Relaxed surfaces of SnTe9Li7Cu3Na4 (C2221)

Miller indices refer to the conventional cell with roughly a = 59.5 Å, b = 6.2 Å, c = 6.2 Å. A slab's termination, or an adsorbate's site, needn't be the most stable one. Unless it was free, the lattice is the bulk crystal's, which may come from another functional.

A (100) slab (6 Cu, 14 Li, 8 Na, 2 Sn and 18 Te atoms), relaxed in r2SCAN with the first 28 atoms held:
48
Lattice="6.3428 0 0 0 6.3845 0 0 0 41.8375" pbc="T T F"
Na 4.755 1.594 12.163
Na 1.588 4.79 12.163
Na 1.587 1.593 14.488
Na 4.756 4.791 14.488
Te 4.741 1.58 15.329
Te 1.602 4.804 15.329
Li 0 0 16.98
Li 0 3.192 17
Li 3.171 3.192 16.98
Li 3.171 0 17.147
Te 1.524 1.654 18.624
Te 4.818 4.73 18.624
Cu 0 0 19.939
Cu 3.171 3.192 19.928
Te 4.707 1.547 21.332
Te 1.636 4.837 21.332
Li 1.157 2.057 21.466
Li 5.186 4.327 21.466
Sn 3.171 0 23.105
Te 1.262 1.596 24.458
Te 5.081 4.788 24.458
Sn 3.171 3.192 25.81
Li 1.157 1.135 27.449
Li 5.186 5.25 27.449
Te 4.707 1.645 27.583
Te 1.636 4.739 27.583
Cu 3.171 0 28.987
Cu 0 3.192 28.977
Na 1.586 1.596 7.596
Na 4.757 4.788 7.596
Te 4.757 1.596 8.198
Te 1.586 4.789 8.198
Cu 0 0 9.791
Li 3.171 0 9.796
Li 0 3.192 9.796
Cu 3.171 3.192 9.791
Te 1.585 1.597 11.335
Te 4.758 4.788 11.335
Te 1.525 1.538 30.287
Te 4.818 4.846 30.287
Li 3.171 3.192 31.774
Li 0 0 31.912
Li 3.171 0 31.935
Li 0 3.192 31.934
Te 4.742 1.611 33.609
Te 1.601 4.773 33.609
Na 1.588 1.601 34.329
Na 4.755 4.784 34.329

A (710) slab (18 Cu, 42 Li, 24 Na, 6 Sn and 54 Te atoms), relaxed in r2SCAN with the first 78 atoms held:
144
Lattice="6.3845 0 0 0 36.7937 0 0 0 31.6507" pbc="T T F"
Te 4.787 30.991 11.702
Na 1.598 36.039 11.864
Li 0 33.184 12.032
Cu 3.192 33.185 12.032
Na 1.594 30.334 12.203
Te 1.596 14.984 12.29
Li 4.327 18.829 12.414
Te 4.789 35.378 12.359
Te 4.772 3.672 12.468
Li 0 5.97 12.738
Li 3.192 5.955 12.75
Te 1.547 19.224 12.715
Na 1.599 3.01 12.988
Te 4.846 8.186 12.974
Cu 3.192 21.271 13.092
Cu 0 10.219 13.5
Te 1.654 23.304 13.619
Na 4.791 28.48 13.604
Li 0 25.535 13.843
Te 4.739 12.265 13.878
Li 3.192 25.52 13.855
Te 1.58 27.818 14.124
Li 1.135 12.661 14.178
Te 1.597 32.906 14.233
Te 4.788 16.506 14.303
Na 4.786 1.156 14.389
Cu 0 35.099 14.561
Li 3.192 35.099 14.56
Na 4.79 32.245 14.728
Te 1.595 0.499 14.89
Te 1.612 5.605 15.024
Sn 0 18.737 15.009
Li 3.192 8.001 15.178
Te 4.837 21.078 15.164
Li 0 7.869 15.279
Na 4.786 4.925 15.519
Te 1.538 10.173 15.6
Li 2.057 21.259 15.627
Cu 0 23.176 15.628
Cu 3.192 12.141 16.023
Li 5.25 14.058 16.024
Te 4.73 25.144 16.05
Na 1.593 30.392 16.132
Li 3.192 27.448 16.372
Te 1.645 14.239 16.487
Li 0 27.316 16.472
Sn 3.192 16.58 16.642
Te 4.804 29.712 16.627
Te 4.787 34.818 16.76
Na 1.598 3.072 16.922
Li 0 0.218 17.09
Cu 3.192 0.218 17.09
Te 1.596 18.811 17.348
Na 1.594 34.161 17.261
Te 4.789 2.411 17.418
Te 4.772 7.499 17.526
Li 4.327 22.656 17.473
Li 0 9.797 17.796
Li 3.192 9.782 17.808
Te 1.547 23.052 17.773
Na 1.599 6.837 18.046
Te 4.846 12.013 18.032
Cu 3.192 25.098 18.151
Cu 0 14.046 18.558
Te 1.654 27.131 18.677
Na 4.791 32.307 18.663
Te 4.739 16.092 18.936
Li 3.192 29.347 18.913
Li 0 29.362 18.901
Li 1.135 16.488 19.236
Te 1.58 31.645 19.183
Te 1.597 36.733 19.291
Na 4.786 4.983 19.448
Te 4.788 20.333 19.361
Cu 0 2.132 19.619
Li 3.192 2.133 19.619
Na 4.79 36.072 19.787
Te 1.595 4.326 19.949
Te 4.839 36.708 7.453
Li 6.335 2.14 7.777
Li 3.433 2.199 7.799
Te 4.945 4.466 7.899
Na 1.658 36.061 7.853
Te 4.71 8.671 8.712
Cu 5.85 6.465 9.103
Li 1.192 8.749 9.05
Te 1.429 29.16 9.18
Te 4.759 12.834 9.347
Na 4.861 34.336 9.341
Sn 0.322 14.972 9.553
Na 4.744 28.41 9.633
Li 3.008 31.248 9.557
Te 1.647 33.545 9.824
Te 1.672 1.82 9.915
Te 5.07 17.269 10.042
Cu 0.319 31.31 9.958
Li 3.292 4.196 10.062
Li 0.019 4.025 10.19
Na 4.826 1.103 10.433
Te 1.609 6.377 10.509
Te 4.268 21.102 10.72
Cu 3.312 8.429 10.85
Li 5.383 10.355 10.766
Li 2.405 17.155 10.763
Cu 6.139 19.39 10.91
Na 1.524 26.734 11.119
Te 1.683 10.429 11.459
Li 3.69 23.596 11.532
Sn 3.21 12.82 11.594
Te 4.746 26.016 11.586
Li 6.176 21.67 12.569
Li 2.984 13.647 19.082
Te 1.554 9.301 20.065
Li 0.497 11.721 20.119
Sn 0.018 22.497 20.057
Te 4.875 24.888 20.192
Na 4.716 8.583 20.531
Cu 2.947 15.927 20.741
Cu 0.12 26.888 20.801
Te 1.075 14.215 20.931
Li 5.597 18.162 20.888
Li 2.191 24.962 20.884
Te 4.801 28.94 21.142
Na 1.633 34.214 21.218
Li 3.212 31.292 21.461
Te 1.877 18.048 21.608
Li 0.1 31.121 21.589
Cu 3.512 4.007 21.692
Te 4.864 33.497 21.736
Te 4.839 1.772 21.826
Na 1.552 6.907 22.018
Li 6.2 4.068 22.093
Sn 3.515 20.345 22.098
Na 1.669 0.981 22.31
Te 1.567 22.483 22.303
Te 4.621 6.157 22.471
Cu 2.657 28.852 22.548
Li 4.384 26.568 22.6
Te 1.518 26.646 22.939
Te 1.752 30.851 23.751
Na 4.85 36.05 23.797
Li 0.241 33.118 23.851
Li 3.142 33.177 23.874
Te 1.646 35.402 24.198
